Relaxed structures: MoSTe on WTeS

In the stack, the two sheets are strained by up to about 3% to share a cell.

The stack (Mo7S14Te14W7), relaxed in r2SCAN+rVV10:
42
Lattice="8.8679 0 0 -4.4339 7.6798 0 0 0 24.3479" pbc="T T F"
Te 3.801 0.731 7
Te 0.633 1.828 7
Te 6.334 2.926 7
Te 3.167 4.023 7
Te 0 5.12 7
Te -3.167 6.217 7
Te 2.534 7.314 7
W 0 0 8.897
W 5.701 1.097 8.896
W 2.533 2.194 8.895
W -0.634 3.292 8.895
W 5.068 4.388 8.896
W 1.9 5.485 8.895
W -1.266 6.583 8.895
S 3.799 0.733 10.373
S 0.63 1.831 10.369
S 6.337 2.925 10.373
S 3.168 4.022 10.372
S 0.001 5.12 10.374
S -3.164 6.217 10.364
S 2.531 7.31 10.369
Te 7.279 0.539 13.989
Te 1.581 1.632 13.989
Te 4.743 2.729 13.985
Te -0.957 3.826 13.985
Te 2.209 4.926 13.986
Te 5.375 6.02 13.993
Te -0.323 7.117 13.986
Mo 0.31 0.171 15.881
Mo 3.478 1.267 15.88
Mo 6.644 2.365 15.88
Mo 0.943 3.462 15.879
Mo 4.109 4.558 15.88
Mo -1.59 5.655 15.88
Mo 1.577 6.753 15.88
S 7.278 0.536 17.349
S 1.577 1.632 17.349
S 4.744 2.73 17.349
S -0.957 3.827 17.349
S 2.21 4.925 17.349
S 5.378 6.021 17.348
S -0.323 7.118 17.349
